Relaxed point defects in MgZn3O4 (P-4m2)

Each is one defect in a periodic cell, named by the atoms that it adds and removes. Nearby atoms may have rearranged, and its site needn't be the most stable one. Unless it was free, the lattice is the bulk crystal's, which may come from another functional.

Zn in place of one O atom (Mg16O63Zn49, charge +4), relaxed in r2SCAN:
128
Lattice="6.4619 6.4619 0 -6.4619 6.4619 0 0 0 18.086" pbc="T T T"
O -3.221 3.229 0.012
O 0.005 3.23 0.015
O -3.217 6.462 0.001
O 0.004 6.462 0.006
O -3.221 9.695 0.012
O 0.006 9.694 0.016
Zn 0.006 1.605 1.125
Zn -3.217 4.853 1.129
Zn 0.013 4.854 1.13
Zn 3.245 4.854 1.127
Zn -3.217 8.071 1.128
Zn 0.013 8.071 1.13
Zn 3.246 8.07 1.127
Zn 0.006 11.319 1.125
O -1.606 1.611 2.272
O -4.841 4.855 2.262
O -1.604 4.854 2.267
O 1.63 4.853 2.268
O -4.841 8.069 2.262
O -1.604 8.07 2.266
O 1.63 8.071 2.268
O -1.606 11.313 2.272
Mg -1.604 3.236 3.329
Mg 1.609 3.227 3.321
Mg -4.848 6.462 3.347
Mg 4.852 6.462 3.349
Mg -1.604 9.688 3.329
Mg 1.609 9.696 3.321
Mg -1.612 6.462 3.351
Mg 1.619 6.462 3.35
O -3.232 3.247 4.448
O -3.232 9.677 4.448
O 0.006 3.246 4.477
O -3.237 6.462 4.491
O 0.006 6.462 4.487
O 3.243 6.462 4.508
O 6.459 6.462 4.499
O 0.006 9.677 4.476
Zn 0.015 1.636 5.544
Zn -3.205 4.833 5.549
Zn 3.19 4.801 5.517
Zn -3.205 8.091 5.549
Zn 3.191 8.122 5.518
Zn 0.015 11.288 5.544
Zn -0.007 4.852 5.576
Zn -0.007 8.071 5.575
O -1.616 1.68 6.733
O -1.616 11.244 6.733
O 1.602 1.624 6.754
O -1.622 4.857 6.753
O 1.637 4.856 6.758
O -1.622 8.067 6.753
O 1.638 8.069 6.758
O 1.602 11.301 6.753
Zn 4.504 6.462 7.418
Zn -4.502 6.462 7.636
Zn 1.606 3.24 7.832
Zn -1.572 6.462 7.847
Zn 1.549 6.463 7.814
Zn 1.606 9.685 7.831
Zn -1.641 3.273 7.868
Zn -1.641 9.651 7.867
O -3.255 3.276 9.015
O -0.009 3.293 9.009
O -3.211 6.463 9.041
O 0.025 6.462 9.021
O -3.255 9.649 9.014
O -0.009 9.631 9.008
O 3.332 6.462 9.066
Zn 5.029 6.462 10.016
Zn 3.047 4.68 10.177
Zn -3.204 4.869 10.182
Zn -0.036 4.924 10.195
Zn -0.036 8 10.194
Zn -3.204 8.056 10.182
Zn 3.047 8.244 10.177
Zn 0.14 2.105 10.434
Zn 0.139 10.82 10.434
O 4.872 4.933 11.21
O 4.873 7.99 11.211
O -1.62 4.829 11.326
O 1.564 4.835 11.35
O -1.62 8.097 11.325
O 1.565 8.089 11.349
O -4.791 4.844 11.366
O -4.791 8.08 11.366
Zn -1.628 3.297 12.548
Zn -4.822 6.462 12.538
Zn -1.627 6.463 12.508
Zn 1.575 6.462 12.516
Zn -1.628 9.627 12.55
Zn 1.638 3.258 12.582
Zn 1.639 9.666 12.582
Zn 4.834 6.462 12.718
O -0.013 3.21 13.594
O 3.251 3.255 13.623
O -6.437 6.462 13.629
O -3.221 6.463 13.619
O -0.022 6.462 13.608
O 3.185 6.462 13.627
O -0.012 9.714 13.594
O 3.252 9.67 13.623
Mg 0.014 1.623 14.787
Mg -0.007 4.849 14.757
Mg 3.219 4.848 14.8
Mg -3.222 4.85 14.77
Mg -3.222 8.075 14.771
Mg -0.007 8.075 14.757
Mg 3.219 8.076 14.8
Mg 0.015 11.301 14.787
O -1.611 1.612 15.825
O -4.832 4.84 15.832
O -1.611 4.84 15.828
O 1.597 4.841 15.831
O 4.851 4.85 15.825
O -4.832 8.085 15.832
O -1.61 8.084 15.829
O 1.597 8.084 15.831
Zn -1.606 3.232 16.992
Zn 1.622 3.232 17
Zn -4.829 6.462 16.985
Zn -1.604 6.462 16.981
Zn 1.609 6.462 16.986
Zn 4.855 6.462 16.988
Zn -1.606 9.692 16.992
Zn 1.622 9.693 17
O -6.451 6.462 18.08
O 3.233 6.462 18.081

Zn in place of one O atom (Mg16O63Zn49, charge +1, atomic moments summing to 0.6 μB), relaxed in r2SCAN:
128
Lattice="6.4619 6.4619 0 -6.4619 6.4619 0 0 0 18.086" pbc="T T T"
O -3.227 3.232 0.012
O 0.001 3.233 0.014
O -6.453 6.462 0.004
O -3.222 6.463 0.003
O -0.004 6.462 0.009
O 3.227 6.463 0.007
O -3.228 9.693 0.012
O 0.001 9.692 0.014
Zn -0.022 1.614 1.136
Zn 3.222 4.847 1.139
Zn -3.24 4.853 1.136
Zn -0.019 4.852 1.141
Zn -3.24 8.072 1.137
Zn -0.019 8.073 1.141
Zn 3.223 8.078 1.139
Zn -0.022 11.31 1.136
O 1.599 1.61 2.263
O 1.605 4.848 2.27
O 4.833 4.839 2.287
O -1.63 4.854 2.277
O -1.629 8.07 2.277
O 1.606 8.077 2.27
O 4.833 8.086 2.287
O 1.599 11.315 2.263
Mg -1.632 3.247 3.381
Mg 1.596 3.225 3.351
Mg -4.857 6.462 3.365
Mg -1.64 6.462 3.386
Mg 1.595 6.462 3.365
Mg 4.84 6.462 3.37
Mg -1.632 9.677 3.38
Mg 1.596 9.699 3.351
O -3.263 3.273 4.476
O -0.005 3.25 4.48
O -3.26 6.462 4.495
O -0.014 6.462 4.48
O 3.22 6.462 4.476
O 6.452 6.462 4.487
O -3.263 9.651 4.475
O -0.005 9.675 4.48
Zn 3.173 4.813 5.546
Zn 3.173 8.111 5.546
Zn 0.028 1.636 5.582
Zn -3.271 4.868 5.647
Zn -0.026 4.863 5.622
Zn -3.271 8.057 5.647
Zn -0.026 8.062 5.622
Zn 0.028 11.289 5.582
O -1.638 1.685 6.682
O -1.638 11.239 6.682
O 1.566 1.573 6.819
O -1.641 4.859 6.761
O 1.618 4.861 6.753
O -1.641 8.065 6.761
O 1.618 8.063 6.753
O 1.566 11.352 6.819
Zn 4.673 6.462 7.504
Zn 1.644 3.243 7.846
Zn 1.644 9.682 7.846
Zn -1.623 3.255 7.881
Zn -1.666 6.462 7.899
Zn 1.596 6.462 7.882
Zn -1.623 9.669 7.881
Zn -4.972 6.462 8.006
O -3.231 3.249 9.028
O 0.015 3.303 8.996
O -0.008 6.462 9.011
O 0.015 9.621 8.995
O -3.231 9.675 9.028
O -3.295 6.462 9.052
O 3.326 6.462 9.066
Zn 5.273 6.461 9.836
Zn 0.223 1.886 10.23
Zn 3.131 4.757 10.185
Zn -3.177 4.857 10.176
Zn -0.007 4.9 10.179
Zn -0.007 8.024 10.179
Zn -3.177 8.067 10.176
Zn 3.132 8.167 10.185
Zn 0.224 11.037 10.23
O 4.893 4.931 11.23
O 4.893 7.993 11.23
O -1.594 4.826 11.331
O 1.594 4.842 11.343
O -1.594 8.098 11.331
O 1.594 8.082 11.343
O -4.761 4.824 11.382
O -4.761 8.1 11.382
Zn -1.592 3.212 12.458
Zn 1.645 3.26 12.536
Zn -4.808 6.462 12.499
Zn -1.598 6.462 12.47
Zn 1.607 6.462 12.487
Zn -1.592 9.712 12.459
Zn 1.645 9.664 12.537
Zn 4.856 6.462 12.596
O -3.182 3.204 13.609
O 0.003 3.214 13.606
O -6.43 6.462 13.622
O -3.2 6.462 13.617
O 0.004 6.462 13.617
O 3.226 6.462 13.625
O -3.183 9.719 13.609
O 0.003 9.71 13.606
Mg 0.016 1.617 14.748
Mg -3.21 4.84 14.723
Mg 0.002 4.842 14.727
Mg -3.21 8.084 14.724
Mg 0.002 8.082 14.727
Mg 0.016 11.307 14.749
Mg 3.239 4.849 14.755
Mg 3.239 8.075 14.755
O -1.602 1.612 15.832
O -4.824 4.841 15.822
O -1.605 4.841 15.826
O 1.615 4.842 15.826
O -4.824 8.083 15.822
O -1.605 8.084 15.826
O 1.615 8.082 15.826
O -1.603 11.312 15.832
Zn -1.611 3.234 16.978
Zn 1.618 3.23 16.981
Zn -4.83 6.462 16.967
Zn -1.61 6.462 16.963
Zn 1.606 6.462 16.972
Zn 4.85 6.462 16.982
Zn -1.612 9.69 16.978
Zn 1.618 9.694 16.981

Zn in place of one O atom (Mg16O63Zn49, charge +3, atomic moments summing to 0.7 μB), relaxed in r2SCAN:
128
Lattice="6.4619 6.4619 0 -6.4619 6.4619 0 0 0 18.086" pbc="T T T"
O -3.226 3.231 0.011
O 0.003 3.23 0.014
O -3.222 6.462 0.002
O -0.002 6.462 0.004
O -3.226 9.694 0.011
O 0.003 9.694 0.014
Zn 0.004 1.607 1.126
Zn -3.223 4.853 1.13
Zn 0.003 4.854 1.13
Zn 3.239 4.853 1.127
Zn -3.223 8.071 1.13
Zn 0.004 8.071 1.13
Zn 3.24 8.072 1.127
Zn 0.003 11.318 1.126
O -1.61 1.614 2.276
O -4.845 4.853 2.269
O -1.611 4.854 2.274
O 1.622 4.852 2.27
O -4.845 8.071 2.269
O -1.611 8.07 2.274
O 1.622 8.072 2.27
O -1.61 11.31 2.276
Mg -1.611 3.237 3.341
Mg 1.606 3.23 3.331
Mg -1.611 9.687 3.34
Mg 1.607 9.694 3.33
Mg -4.848 6.462 3.353
Mg -1.617 6.462 3.361
Mg 1.611 6.462 3.352
Mg 4.85 6.462 3.351
O -3.238 3.247 4.456
O 0.003 3.253 4.479
O -3.24 6.462 4.497
O 0.002 6.462 4.491
O 3.236 6.462 4.493
O 6.459 6.462 4.498
O -3.238 9.677 4.456
O 0.003 9.671 4.479
Zn 3.185 4.813 5.53
Zn 3.185 8.111 5.53
Zn 0.013 1.639 5.552
Zn -3.208 4.834 5.57
Zn -0.009 4.856 5.597
Zn -3.208 8.09 5.569
Zn -0.009 8.068 5.597
Zn 0.013 11.285 5.552
O -1.625 1.681 6.717
O -1.625 11.243 6.716
O 1.599 1.628 6.762
O -1.625 4.855 6.765
O 1.633 4.861 6.764
O -1.625 8.069 6.764
O 1.633 8.064 6.764
O 1.598 11.296 6.762
Zn 4.583 6.462 7.476
Zn -4.572 6.462 7.681
Zn 1.617 3.249 7.852
Zn -1.636 3.261 7.879
Zn -1.581 6.462 7.864
Zn 1.577 6.462 7.85
Zn -1.636 9.663 7.879
Zn 1.617 9.676 7.852
O -3.247 3.261 9.027
O -0.002 3.298 9.014
O -3.226 6.462 9.042
O 0.021 6.462 9.026
O -0.002 9.626 9.014
O -3.247 9.664 9.027
O 3.325 6.462 9.082
Zn 5.165 6.462 9.934
Zn 3.087 4.723 10.189
Zn -3.201 4.861 10.183
Zn -0.026 4.914 10.199
Zn -0.026 8.01 10.199
Zn -3.201 8.063 10.183
Zn 3.087 8.201 10.189
Zn 0.142 2.015 10.377
Zn 0.141 10.909 10.377
O 4.854 4.929 11.238
O 4.854 7.995 11.238
O -1.617 4.833 11.324
O 1.574 4.84 11.348
O -1.616 8.091 11.324
O 1.574 8.084 11.348
O -4.784 4.833 11.372
O -4.783 8.091 11.372
Zn -1.623 3.271 12.515
Zn -4.824 6.462 12.527
Zn -1.627 6.463 12.498
Zn 1.578 6.462 12.512
Zn -1.623 9.653 12.515
Zn 1.637 3.263 12.569
Zn 1.637 9.661 12.569
Zn 4.824 6.462 12.664
O -3.205 3.209 13.617
O -0.013 3.213 13.593
O -6.447 6.462 13.616
O -3.222 6.462 13.617
O -0.023 6.462 13.609
O 3.188 6.462 13.629
O -3.205 9.715 13.617
O -0.013 9.711 13.593
Mg -0.009 4.846 14.745
Mg -0.009 8.078 14.746
Mg 0.008 1.619 14.767
Mg -3.223 4.847 14.754
Mg 3.221 4.848 14.784
Mg -3.223 8.078 14.755
Mg 3.221 8.077 14.784
Mg 0.009 11.305 14.767
O -1.612 1.612 15.822
O -4.836 4.841 15.821
O -1.613 4.84 15.824
O 1.598 4.84 15.825
O 4.85 4.85 15.822
O -4.836 8.084 15.821
O -1.613 8.084 15.824
O 1.598 8.084 15.825
Zn -1.61 3.232 16.986
Zn 1.618 3.229 16.99
Zn -4.83 6.462 16.975
Zn -1.61 6.462 16.974
Zn 1.606 6.462 16.979
Zn 4.853 6.462 16.984
Zn -1.609 9.692 16.986
Zn 1.618 9.695 16.99
O -6.45 6.462 18.081
O 3.23 6.462 18.081
